Relaxed surfaces of Sr5Rh14B10 (Fmmm)

Miller indices refer to the conventional cell with roughly a = 5.6 Å, b = 9.8 Å, c = 28.9 Å. A slab's termination, or an adsorbate's site, needn't be the most stable one. Unless it was free, the lattice is the bulk crystal's, which may come from another functional.

A (111) slab with B8Rh16Sr8 beyond the crystal's formula (28 B, 44 Rh and 18 Sr atoms), relaxed in r2SCAN:
90
Lattice="5.6768 0 0 1.3845 14.6211 0 0 0 30.8255" pbc="T T F"
Sr 1.573 11.104 7.756
Rh 4.321 13.068 8.052
Sr 1.471 14.606 8.234
Sr 5.195 7.303 8.368
Rh 2.925 1.491 8.511
Sr 5.776 3.416 8.825
Rh 2.937 4.377 8.99
B 4.283 11.437 9.275
Rh 2.42 7.061 9.374
B 4.297 14.385 9.618
Rh 2.914 9.932 9.94
Rh 5.711 10.013 9.977
B 2.881 2.668 10.18
B 1.345 8.395 10.413
Rh 2.89 12.794 10.384
Rh 5.75 12.821 10.37
B 2.754 5.495 10.662
Rh 1.486 1.073 10.858
Rh 4.33 1.086 10.856
B 1.499 11.221 10.868
Rh 1.485 3.915 11.394
Rh 4.302 4.01 11.394
B 1.459 14.11 11.37
B 5.709 2.359 11.85
Rh 1.331 6.692 11.82
Sr 4.205 7.729 11.895
Rh 1.445 9.492 12.301
B 5.693 5.191 12.396
Sr 4.301 10.821 12.564
Rh 1.479 12.372 12.767
Sr 4.319 13.812 12.984
Rh 0.089 0.636 13.247
Sr 2.929 2.158 13.51
B 1.469 7.794 13.612
Rh 5.754 3.49 13.751
Sr 2.886 5.206 14.023
B 1.486 10.67 14.124
Rh 5.723 6.301 14.227
B 1.484 13.546 14.599
Rh 2.892 9.04 14.682
Rh 5.741 9.088 14.69
B 5.787 1.789 15.107
B 4.32 7.534 15.238
Rh 2.905 11.966 15.18
Rh 5.75 11.964 15.176
Rh 1.526 0.216 15.646
Rh 4.358 0.219 15.649
B 5.788 4.648 15.587
B 4.32 10.393 15.718
Rh 1.539 3.143 16.144
Rh 4.366 3.094 16.136
B 4.332 13.257 16.227
Rh 4.385 5.882 16.598
B 2.945 1.512 16.701
Sr 1.545 6.976 16.803
Rh 4.353 8.692 17.074
B 2.962 4.388 17.214
Sr 1.502 10.025 17.315
Rh 4.342 11.546 17.578
Sr 1.496 12.991 17.841
Rh 4.337 14.432 18.059
Sr 0.13 1.361 18.262
B 4.415 6.991 18.429
Rh 2.986 2.69 18.525
Sr 5.902 4.453 18.931
Rh 3.1 5.49 19.005
B 4.398 9.824 18.976
Rh 5.806 8.173 19.432
Rh 2.946 8.267 19.431
B 4.357 12.693 19.456
B 2.931 0.961 19.958
Rh 2.945 11.109 19.968
Rh 5.778 11.096 19.97
B 1.677 6.688 20.163
B 3.086 3.787 20.413
Rh 2.925 14.009 20.442
Rh 5.742 13.982 20.456
B 1.55 9.515 20.646
Rh 4.396 2.17 20.848
Rh 1.517 2.25 20.885
B 1.518 12.418 21.207
Rh 2.011 5.121 21.451
B 0.148 0.745 21.551
Rh 1.494 7.806 21.836
Sr 4.332 8.766 22
Rh 1.506 10.691 22.315
Sr 4.913 4.879 22.457
Sr 4.344 12.197 22.592
Rh 1.495 13.735 22.773
Sr 2.858 1.079 23.07

A (111) slab with B8Rh14Sr6 beyond the crystal's formula (28 B, 42 Rh and 16 Sr atoms), relaxed in r2SCAN:
86
Lattice="5.6768 0 0 1.3845 14.6211 0 0 0 29.8219" pbc="T T F"
Sr 5.28 7.504 7.765
Sr 1.458 14.207 7.752
Rh 2.912 1.465 8.045
Sr 5.749 3.291 8.283
Rh 2.917 4.383 8.5
Rh 2.467 7.044 8.903
B 4.288 11.369 9.184
B 4.287 14.456 9.288
Rh 2.861 9.976 9.395
Rh 5.778 10.03 9.479
B 2.861 2.672 9.669
Rh 5.675 12.867 9.848
B 1.342 8.349 9.921
Rh 2.92 12.835 9.855
B 2.782 5.476 10.206
B 1.503 11.255 10.308
Rh 1.457 1.049 10.364
Rh 4.345 1.069 10.362
Rh 1.461 3.904 10.882
Rh 4.29 3.997 10.888
B 1.44 14.128 10.898
Rh 1.339 6.677 11.322
Sr 4.23 7.745 11.331
B 5.701 2.371 11.387
Rh 1.472 9.479 11.795
B 5.682 5.188 11.895
Sr 4.309 10.802 12.066
Rh 1.477 12.38 12.247
Sr 4.312 13.803 12.506
Rh 0.083 0.638 12.77
Sr 2.919 2.158 13.008
B 1.474 7.796 13.104
Rh 5.747 3.496 13.258
Sr 2.891 5.212 13.513
B 1.489 10.663 13.604
Rh 5.722 6.302 13.723
B 1.483 13.541 14.105
Rh 2.9 9.035 14.177
Rh 5.749 9.086 14.182
B 5.783 1.798 14.62
B 4.32 7.527 14.728
Rh 2.905 11.964 14.667
Rh 5.754 11.962 14.663
B 5.787 4.655 15.094
Rh 1.526 0.218 15.155
Rh 4.353 0.22 15.159
B 4.325 10.384 15.202
Rh 1.531 3.147 15.645
Rh 4.359 3.096 15.64
B 4.333 13.262 15.716
Rh 4.385 5.881 16.099
B 2.942 1.519 16.218
Sr 1.54 6.97 16.309
Rh 4.361 8.686 16.564
B 2.957 4.386 16.717
Sr 1.512 10.024 16.814
Rh 4.348 11.545 17.052
Sr 1.504 13 17.316
Rh 4.338 14.424 17.575
Sr 5.799 1.381 17.756
B 4.426 6.994 17.927
Rh 2.959 2.703 18.026
B 4.407 9.811 18.435
Sr 5.878 4.438 18.491
Rh 3.092 5.505 18.499
Rh 5.818 8.186 18.934
Rh 2.97 8.279 18.94
B 4.376 12.676 18.924
B 2.928 0.927 19.514
Rh 2.974 11.133 19.458
Rh 5.763 11.114 19.46
B 1.649 6.707 19.616
B 3.089 3.833 19.901
Rh 5.818 13.937 19.974
Rh 2.895 13.969 19.967
B 1.57 9.51 20.153
Rh 4.33 2.153 20.343
Rh 1.57 2.207 20.427
B 1.529 12.348 20.534
B 0.143 0.813 20.638
Rh 1.964 5.139 20.919
Rh 1.514 7.799 21.322
Sr 4.359 8.891 21.539
Rh 1.519 10.717 21.777
Sr 4.828 4.679 22.057
Sr 4.358 12.596 22.07

A (111) slab with Sr3 beyond the crystal's formula (30 B, 42 Rh and 18 Sr atoms), relaxed in r2SCAN:
90
Lattice="5.6768 0 0 1.3845 14.6211 0 0 0 30.8255" pbc="T T F"
Sr 1.53 9.118 7.439
Sr 1.428 13.781 8.138
Rh 2.896 1.305 8.52
Sr 5.717 2.687 8.694
Rh 2.845 4.374 8.935
B 4.221 8.592 9.11
Sr 5.599 6.001 9.168
Rh 2.787 7.254 9.443
B 4.265 11.486 9.607
Rh 5.649 9.924 9.798
Rh 2.831 10.067 9.823
B 4.266 14.371 9.792
B 2.88 2.631 10.059
B 1.371 8.361 10.44
Rh 2.873 12.823 10.384
Rh 5.679 12.762 10.377
B 2.832 5.466 10.647
Rh 1.466 1.011 10.869
Rh 4.332 0.97 10.863
B 1.417 11.237 10.937
Rh 1.449 3.892 11.305
Rh 4.294 3.921 11.314
B 1.448 14.126 11.44
Rh 1.4 6.693 11.79
B 5.714 2.341 11.86
Sr 4.256 7.777 12.012
B 5.712 5.173 12.33
Rh 1.44 9.499 12.265
Sr 4.294 10.819 12.564
Rh 1.461 12.367 12.784
Sr 4.306 13.801 13.035
Rh 0.082 0.637 13.273
Sr 2.914 2.159 13.469
B 1.47 7.788 13.631
Rh 5.748 3.5 13.726
Sr 2.901 5.186 14.014
B 1.488 10.66 14.136
Rh 5.74 6.289 14.21
B 1.483 13.543 14.623
Rh 2.895 9.048 14.689
Rh 5.75 9.086 14.697
B 5.787 1.806 15.11
B 4.332 7.527 15.246
Rh 2.902 11.957 15.177
Rh 5.748 11.952 15.177
Rh 1.529 0.225 15.649
Rh 4.36 0.23 15.649
B 5.776 4.655 15.579
B 4.321 10.377 15.716
Rh 1.536 3.134 16.137
Rh 4.357 3.096 16.129
B 4.332 13.261 16.203
Rh 4.368 5.894 16.615
B 2.943 1.523 16.689
Sr 1.53 6.997 16.811
Rh 4.36 8.682 17.1
B 2.961 4.394 17.195
Sr 1.517 10.024 17.357
Rh 4.349 11.545 17.552
Sr 1.51 13.002 17.79
Rh 4.354 14.436 18.041
Sr 0.137 1.364 18.261
B 4.395 7.01 18.495
Rh 2.991 2.684 18.56
Sr 5.852 4.405 18.813
Rh 3.031 5.489 19.035
B 4.393 9.841 18.965
B 4.367 12.678 19.386
Rh 2.982 8.29 19.52
Rh 5.814 8.261 19.512
B 3.014 0.946 19.889
Rh 2.965 11.171 19.956
Rh 5.776 11.212 19.963
B 1.599 6.716 20.178
B 3.06 3.821 20.386
Rh 2.943 13.98 20.441
Rh 5.813 14.041 20.448
B 1.551 9.551 20.766
Rh 1.6 2.116 21.003
Rh 4.459 2.258 21.028
B 1.55 12.432 21.033
B 0.166 0.696 21.219
Rh 1.644 4.928 21.382
B 5.887 3.59 21.716
Sr 4.509 6.181 21.658
Rh 1.586 7.808 21.89
Sr 4.391 9.495 22.131
Rh 1.535 10.878 22.306
Sr 4.388 13.023 22.688
Sr 2.901 3.065 23.387

A (111) slab with B8Rh14Sr8 beyond the crystal's formula (28 B, 42 Rh and 18 Sr atoms), relaxed in r2SCAN:
88
Lattice="5.6768 0 0 1.3845 14.6211 0 0 0 30.8255" pbc="T T F"
Sr 1.983 9.487 7.543
Sr 1.462 14.019 8.191
Rh 2.903 1.359 8.519
Sr 5.711 2.88 8.727
Rh 2.815 4.334 8.931
Sr 5.409 6.372 8.996
Rh 2.556 7.084 9.416
B 4.339 11.383 9.624
B 4.294 14.406 9.8
Rh 5.831 10.021 9.921
Rh 2.951 9.987 10.026
B 2.885 2.635 10.11
Rh 5.699 12.834 10.347
B 1.39 8.352 10.442
Rh 2.931 12.807 10.362
B 2.815 5.449 10.663
Rh 1.461 1.021 10.851
Rh 4.343 1.029 10.861
B 1.488 11.235 10.869
Rh 1.438 3.907 11.308
Rh 4.289 3.98 11.311
B 1.46 14.111 11.404
Rh 1.373 6.678 11.827
B 5.716 2.353 11.867
Sr 4.22 7.779 11.97
B 5.691 5.186 12.345
Rh 1.459 9.473 12.327
Sr 4.344 10.824 12.603
Rh 1.486 12.37 12.758
Sr 4.314 13.806 13.015
Rh 0.087 0.632 13.262
Sr 2.912 2.163 13.461
B 1.467 7.789 13.637
Rh 5.745 3.5 13.716
Sr 2.894 5.195 14.01
B 1.495 10.664 14.131
Rh 5.726 6.292 14.218
B 1.484 13.54 14.612
Rh 2.899 9.043 14.711
Rh 5.752 9.084 14.724
B 5.784 1.8 15.098
B 4.328 7.528 15.248
Rh 2.906 11.962 15.181
Rh 5.758 11.96 15.18
Rh 1.525 0.22 15.645
Rh 4.35 0.222 15.646
B 5.78 4.654 15.578
B 4.324 10.383 15.728
Rh 1.532 3.139 16.114
Rh 4.356 3.098 16.101
B 4.332 13.264 16.214
Rh 4.382 5.89 16.607
B 2.936 1.518 16.694
Sr 1.537 6.987 16.815
Rh 4.363 8.683 17.11
B 2.964 4.393 17.188
Sr 1.519 10.019 17.364
Rh 4.344 11.55 17.564
Sr 1.502 12.997 17.811
Rh 4.33 14.434 18.067
Sr 5.764 1.358 18.223
Rh 2.972 2.71 18.499
B 4.417 6.997 18.481
Sr 5.887 4.403 18.856
Rh 3.058 5.504 18.998
B 4.392 9.829 18.959
B 4.356 12.692 19.422
Rh 5.818 8.203 19.515
Rh 2.993 8.275 19.517
B 2.943 0.948 19.957
Rh 2.97 11.162 19.975
Rh 5.765 11.153 19.964
B 1.616 6.734 20.162
B 3.041 3.83 20.384
Rh 2.884 13.997 20.464
Rh 5.793 13.969 20.479
B 1.546 9.547 20.716
Rh 1.48 2.195 20.8
Rh 4.277 2.161 20.904
B 1.522 12.398 21.026
B 0.092 0.799 21.201
Rh 1.875 5.099 21.409
Sr 4.699 5.81 21.829
Rh 1.616 7.848 21.894
Sr 4.396 9.302 22.099
Rh 1.528 10.823 22.307
Sr 4.354 12.785 22.634
Sr 2.448 2.695 23.282

A (111) slab with Sr beyond the crystal's formula (30 B, 42 Rh and 16 Sr atoms), relaxed in r2SCAN:
88
Lattice="5.6768 0 0 1.3845 14.6211 0 0 0 29.8219" pbc="T T F"
Sr 1.454 13.819 7.638
Rh 2.912 1.362 8.03
Sr 5.724 2.786 8.247
Sr 5.745 6.302 8.278
Rh 2.908 4.399 8.457
B 4.194 8.613 8.717
Rh 2.8 7.237 8.998
B 4.257 11.448 9.203
Rh 5.636 9.9 9.326
Rh 2.809 10.043 9.326
B 4.267 14.401 9.289
B 2.875 2.657 9.588
B 1.375 8.366 9.939
Rh 2.882 12.835 9.888
Rh 5.682 12.777 9.869
B 2.847 5.479 10.18
Rh 1.472 1.02 10.37
Rh 4.346 0.979 10.358
B 1.417 11.254 10.417
Rh 1.46 3.908 10.811
Rh 4.315 3.959 10.83
B 1.45 14.129 10.935
Rh 1.381 6.689 11.293
B 5.721 2.351 11.369
Sr 4.262 7.754 11.496
B 5.715 5.181 11.846
Rh 1.437 9.505 11.761
Sr 4.289 10.803 12.056
Rh 1.459 12.368 12.281
Sr 4.308 13.796 12.536
Rh 0.084 0.639 12.772
Sr 2.925 2.161 12.964
B 1.47 7.789 13.12
Rh 5.758 3.5 13.233
Sr 2.899 5.189 13.514
B 1.484 10.66 13.63
Rh 5.741 6.289 13.718
B 1.483 13.545 14.123
Rh 2.889 9.046 14.18
Rh 5.747 9.087 14.191
B 5.791 1.805 14.612
B 4.328 7.528 14.739
Rh 2.899 11.957 14.675
Rh 5.748 11.953 14.674
Rh 1.532 0.225 15.146
Rh 4.36 0.229 15.148
B 5.78 4.654 15.083
B 4.317 10.378 15.21
Rh 1.542 3.136 15.642
Rh 4.361 3.096 15.631
B 4.333 13.258 15.699
Rh 4.366 5.893 16.104
B 2.947 1.523 16.192
Sr 1.532 6.994 16.308
Rh 4.35 8.682 16.589
B 2.961 4.394 16.702
Sr 1.506 10.022 16.858
Rh 4.347 11.543 17.05
Sr 1.507 13.008 17.285
Rh 4.357 14.435 17.541
Sr 0.142 1.379 17.766
B 4.393 7.001 17.976
Rh 2.994 2.678 18.061
Sr 5.845 4.429 18.326
Rh 3.05 5.494 18.529
B 4.386 9.832 18.453
B 4.366 12.675 18.887
Rh 5.792 8.223 18.991
Rh 2.971 8.275 19.011
B 3.014 0.929 19.405
Rh 2.959 11.163 19.452
Rh 5.762 11.203 19.464
B 1.584 6.703 19.642
B 3.056 3.817 19.883
Rh 2.934 13.968 19.934
Rh 5.81 14.026 19.953
B 1.556 9.525 20.234
Rh 1.622 2.139 20.496
Rh 4.472 2.283 20.496
B 1.548 12.402 20.533
B 0.174 0.734 20.619
Rh 1.631 4.945 20.824
B 5.914 3.569 21.105
Rh 1.523 7.783 21.365
Sr 4.363 5.88 21.544
Sr 4.384 9.396 21.575
Rh 1.519 10.82 21.792
Sr 4.361 12.984 22.184

A (111) slab with Rh2Sr beyond the crystal's formula (30 B, 44 Rh and 16 Sr atoms), relaxed in r2SCAN:
90
Lattice="5.6768 0 0 1.3845 14.6211 0 0 0 30.3097" pbc="T T F"
Sr 1.428 11.912 7.583
Rh 4.278 13.294 7.89
Rh 2.911 1.408 8.343
Sr 5.744 2.149 8.274
Rh 2.89 4.279 8.707
Sr 5.66 5.939 8.744
B 4.22 8.575 8.954
B 4.25 11.593 9.062
Rh 2.788 7.227 9.204
Rh 2.845 10.034 9.549
Rh 5.638 9.912 9.559
B 4.266 14.38 9.598
B 2.882 2.643 9.966
B 1.364 8.382 10.118
Rh 2.831 12.821 10.165
Rh 5.724 12.777 10.153
B 2.836 5.472 10.365
Rh 1.474 1.034 10.673
Rh 4.334 1.007 10.667
B 1.435 11.24 10.68
Rh 1.448 3.902 11.058
Rh 4.32 3.943 11.073
B 1.442 14.106 11.188
Rh 1.382 6.697 11.519
B 5.718 2.363 11.633
Sr 4.254 7.746 11.736
Rh 1.438 9.499 11.985
B 5.721 5.185 12.092
Sr 4.289 10.824 12.222
Rh 1.459 12.362 12.535
Sr 4.305 13.8 12.779
Rh 0.084 0.642 13.038
Sr 2.923 2.161 13.243
B 1.468 7.791 13.348
Rh 5.756 3.505 13.49
Sr 2.896 5.191 13.748
B 1.484 10.654 13.867
Rh 5.742 6.291 13.959
Rh 2.892 9.043 14.403
Rh 5.743 9.087 14.412
B 1.482 13.545 14.369
B 5.79 1.805 14.87
Rh 2.903 11.954 14.905
Rh 5.745 11.952 14.905
B 4.329 7.527 14.976
B 5.779 4.655 15.334
Rh 1.528 0.228 15.404
Rh 4.363 0.23 15.404
B 4.317 10.378 15.44
Rh 1.539 3.139 15.907
Rh 4.365 3.095 15.897
B 4.333 13.258 15.941
B 2.947 1.529 16.443
Rh 4.366 5.891 16.351
Sr 1.535 6.991 16.562
Rh 4.352 8.677 16.82
B 2.963 4.391 16.961
Sr 1.508 10.021 17.067
Rh 4.347 11.54 17.272
Sr 1.51 13.003 17.531
Rh 4.356 14.441 17.775
Sr 0.142 1.358 18.087
B 4.387 6.997 18.218
Rh 2.993 2.683 18.324
Sr 5.854 4.436 18.574
B 4.389 9.82 18.676
Rh 3.049 5.485 18.79
B 4.373 12.697 19.121
Rh 5.788 8.239 19.236
Rh 2.983 8.281 19.252
B 2.996 0.943 19.629
Rh 2.957 11.149 19.637
Rh 5.774 11.176 19.643
B 1.595 6.711 19.945
Rh 2.984 13.983 20.145
B 3.067 3.8 20.191
Rh 5.769 14.027 20.156
B 1.549 9.539 20.343
B 1.55 12.424 20.712
Rh 1.586 2.149 20.76
Rh 4.47 2.271 20.75
Rh 1.643 4.956 21.105
B 0.181 0.589 21.247
B 5.887 3.607 21.356
Sr 4.447 6.243 21.565
Rh 1.541 7.904 21.602
Sr 4.363 10.033 22.035
Rh 1.52 10.774 21.966
Rh 1.537 13.51 22.42
Sr 3.003 0.27 22.727

A (111) slab with B8Rh18Sr8 beyond the crystal's formula (18 B, 32 Rh and 13 Sr atoms), relaxed in r2SCAN:
63
Lattice="5.6768 0 0 1.3845 14.6211 0 0 0 26.4713" pbc="T T F"
Sr 1.432 11.093 7.825
Rh 4.261 10.309 7.912
Rh 4.297 13.093 8.261
Sr 5.36 7.35 8.451
Sr 1.455 14.581 8.489
Rh 2.915 1.482 8.752
Sr 5.748 3.411 9.078
Rh 2.913 4.358 9.216
B 4.267 11.472 9.536
Rh 2.52 7.08 9.594
B 4.275 14.377 9.868
Rh 2.854 9.893 10.16
Rh 5.714 9.945 10.217
B 2.858 2.671 10.412
Rh 2.857 12.805 10.614
Rh 5.716 12.826 10.615
B 1.384 8.373 10.655
B 2.768 5.493 10.881
Rh 1.475 1.07 11.093
Rh 4.326 1.088 11.083
B 1.471 11.196 11.09
Rh 1.482 3.921 11.623
Rh 4.3 4.056 11.625
B 1.439 14.108 11.629
Rh 1.366 6.68 12.017
B 5.702 2.356 12.091
Sr 4.247 7.705 12.083
Rh 1.443 9.497 12.519
B 5.694 5.208 12.662
Sr 4.269 10.813 12.765
Rh 1.456 12.366 12.995
Sr 4.292 13.808 13.236
Rh 0.068 0.63 13.476
Sr 2.931 2.183 13.706
B 1.506 7.788 13.809
Rh 5.757 3.499 13.953
Sr 2.953 5.29 14.389
B 1.498 10.64 14.38
Rh 5.834 6.315 14.454
Rh 2.9 8.939 14.847
Rh 5.718 9.075 14.848
B 1.468 13.508 14.842
B 5.729 1.799 15.382
Rh 2.874 11.908 15.388
Rh 5.725 11.925 15.378
B 4.432 7.502 15.59
B 5.816 4.623 15.816
Rh 1.484 0.169 15.856
Rh 4.343 0.191 15.858
B 4.342 10.325 16.059
Rh 1.486 3.05 16.255
Rh 4.347 3.102 16.311
B 4.309 13.24 16.604
B 2.933 1.524 16.935
Rh 4.68 5.915 16.877
Rh 4.287 8.638 17.256
Sr 1.452 9.584 17.394
Rh 4.285 11.513 17.72
Sr 1.84 5.645 18.02
Sr 1.452 13.035 17.982
Rh 4.288 14.524 18.211
Sr 5.768 1.903 18.647
Rh 2.939 2.686 18.56

A (111) slab with B6Rh16Sr8 beyond the crystal's formula (26 B, 44 Rh and 18 Sr atoms), relaxed in r2SCAN:
88
Lattice="5.6768 0 0 1.3845 14.6211 0 0 0 30.8255" pbc="T T F"
Sr 1.617 10.898 7.78
Rh 4.364 12.907 8.094
Sr 1.499 14.43 8.231
Rh 2.94 1.435 8.505
Sr 5.743 3.186 8.793
Sr 5.275 6.885 8.875
Rh 2.905 4.54 8.998
B 4.363 11.304 9.387
Rh 2.443 7.333 9.6
B 4.327 14.311 9.595
Rh 2.986 9.882 10.009
Rh 5.769 9.926 9.993
B 2.871 2.731 10.073
Rh 2.922 12.768 10.408
Rh 5.787 12.771 10.409
B 2.793 5.615 10.687
Rh 1.509 1.06 10.832
Rh 4.35 1.067 10.83
B 1.548 11.134 10.878
Rh 1.475 3.925 11.326
Rh 4.3 4.043 11.336
B 1.491 14.105 11.355
B 5.731 2.365 11.816
Rh 1.313 6.698 11.834
Sr 4.195 7.784 12.085
B 5.707 5.209 12.371
Rh 1.478 9.535 12.359
Sr 4.341 10.846 12.593
Rh 1.503 12.407 12.789
Sr 4.331 13.824 12.991
Rh 0.09 0.661 13.226
Sr 2.923 2.172 13.455
B 1.447 7.81 13.598
Rh 5.738 3.503 13.703
Sr 2.87 5.209 14.008
B 1.492 10.667 14.103
Rh 5.719 6.298 14.235
B 1.487 13.55 14.596
Rh 2.9 9.04 14.734
Rh 5.753 9.085 14.733
B 5.789 1.792 15.082
Rh 2.906 11.96 15.2
Rh 5.754 11.958 15.192
B 4.329 7.536 15.263
Rh 1.525 0.223 15.626
Rh 4.354 0.225 15.633
B 5.779 4.647 15.562
B 4.319 10.391 15.743
Rh 1.531 3.143 16.092
Rh 4.355 3.098 16.093
B 4.329 13.254 16.23
Rh 4.388 5.884 16.591
B 2.939 1.516 16.722
Sr 1.561 6.974 16.818
Rh 4.37 8.68 17.123
B 2.984 4.372 17.227
Sr 1.508 10.011 17.371
Rh 4.341 11.522 17.599
Sr 1.485 12.98 17.834
Rh 4.313 14.396 18.037
Sr 5.767 1.337 18.233
Rh 2.953 2.647 18.467
B 4.4 6.973 18.455
Sr 5.913 4.398 18.741
Rh 3.118 5.484 18.992
B 4.376 9.817 19.01
Rh 5.808 8.139 19.49
Rh 2.956 8.257 19.5
B 4.324 12.699 19.471
B 2.882 1.049 19.948
Rh 2.922 11.122 19.993
Rh 5.758 11.116 19.995
B 1.638 6.568 20.138
Rh 2.893 14.036 20.417
Rh 5.705 14.033 20.417
Rh 1.445 2.301 20.817
Rh 4.339 2.256 20.833
B 1.56 9.452 20.753
Rh 1.988 4.849 21.226
B 1.489 12.493 21.231
B 5.744 0.879 21.438
Rh 1.526 7.643 21.828
Sr 4.833 5.297 21.95
Sr 4.364 8.996 22.032
Rh 1.491 10.748 22.32
Sr 4.317 12.373 22.594
Rh 1.451 13.896 22.732
Sr 2.814 1.284 23.045

A (115) slab (40 B, 56 Rh and 20 Sr atoms), relaxed in r2SCAN:
116
Lattice="11.3536 0 0 1.2458 18.8786 0 0 0 22.8463" pbc="T T F"
Sr 1.313 18.223 7.419
Sr 2.713 7.754 7.72
Sr 8.353 7.772 7.733
B 1.316 14.544 8.438
B 2.891 3.373 8.469
B 8.635 3.361 8.456
B 6.984 14.577 8.459
Rh 2.835 1.305 8.701
Rh 8.656 1.308 8.699
Rh 4.186 5.021 8.745
Rh 9.848 5.055 8.746
Rh 11.193 8.748 8.73
Rh 5.626 16.229 8.74
Rh 8.378 16.206 8.738
Rh 7.087 5.123 8.829
B 11.309 6.662 8.832
Rh 5.537 8.742 8.758
Rh 1.312 12.504 8.821
Rh 6.978 12.519 8.812
Rh 2.729 16.128 8.772
Rh 11.263 16.128 8.776
Rh 1.42 5.149 8.871
B 5.647 6.648 8.85
Sr 5.74 1.963 9.027
Sr 4.16 13.163 9.029
Sr 9.812 13.16 9.001
B 9.843 17.746 8.959
B 4.149 17.753 8.961
B 1.249 10.2 9.088
B 6.932 10.222 9.113
Sr 11.417 2.28 9.414
B 4.119 9.202 10.145
B 9.78 9.222 10.13
B 1.323 16.773 10.139
B 7.007 16.803 10.121
B 2.86 5.514 10.243
B 8.49 5.541 10.224
Rh 2.732 10.753 10.444
Rh 2.727 18.445 10.408
Rh 8.448 18.45 10.42
Rh 11.265 18.466 10.431
Rh 2.905 3.336 10.539
Rh 8.559 3.352 10.527
Rh 4.213 7.117 10.493
Rh 9.847 7.141 10.48
Rh 8.408 10.79 10.459
Rh 11.233 10.856 10.548
Rh 5.552 18.469 10.45
Rh 5.56 10.861 10.572
Rh 1.314 14.58 10.587
Rh 6.985 14.589 10.571
B 2.921 1.177 10.727
B 8.618 1.187 10.726
B 1.3 12.451 10.865
B 6.969 12.461 10.868
Sr 1.377 7.955 11.18
Sr 7.041 8.069 11.302
Sr 4.184 15.738 11.424
Sr 9.8 15.724 11.422
Sr 5.697 4.514 11.545
Sr 11.361 4.628 11.666
B 0.084 0.132 11.981
B 5.769 0.122 11.978
B 4.12 11.396 12.12
B 9.817 11.406 12.12
Rh 1.505 1.727 12.298
Rh 7.178 1.722 12.274
Rh 4.18 9.231 12.32
Rh 9.833 9.247 12.308
Rh 1.316 16.881 12.259
Rh 6.999 16.873 12.275
Rh 4.33 1.792 12.387
Rh 10.006 1.83 12.403
Rh 2.891 5.442 12.367
Rh 8.525 5.466 12.353
Rh 2.719 12.996 12.416
Rh 5.536 13.012 12.427
Rh 8.432 12.993 12.396
Rh 11.257 13.016 12.438
B 4.248 7.042 12.622
B 9.878 7.069 12.603
B 2.958 3.361 12.716
B 8.619 3.381 12.701
B 1.307 14.689 12.707
B 6.977 14.658 12.725
Sr 1.321 10.302 13.432
B 5.806 2.361 13.734
B 11.489 2.382 13.758
Sr 6.998 10.62 13.819
Sr 4.172 18.302 13.845
Sr 9.824 18.298 13.818
B 4.141 13.716 13.887
B 9.835 13.709 13.885
Rh 0.072 0.079 14.026
Rh 5.76 0.064 14.034
B 1.429 5.921 14.015
B 7.092 5.935 13.996
Rh 11.318 7.434 13.975
Rh 5.651 7.46 14.018
Rh 1.545 3.835 14.116
Rh 7.201 3.841 14.089
Rh 2.89 7.528 14.1
Rh 8.552 7.562 14.102
Rh 4.082 11.275 14.147
Rh 9.903 11.277 14.146
Rh 8.358 15.232 14.106
Rh 2.721 15.333 14.07
Rh 5.606 15.255 14.108
Rh 11.255 15.333 14.074
B 4.104 9.222 14.39
B 9.847 9.21 14.377
B 1.314 16.918 14.408
B 7 16.884 14.387
Sr 4.385 4.811 15.113
Sr 10.025 4.829 15.126
Sr 1.318 13.239 15.427
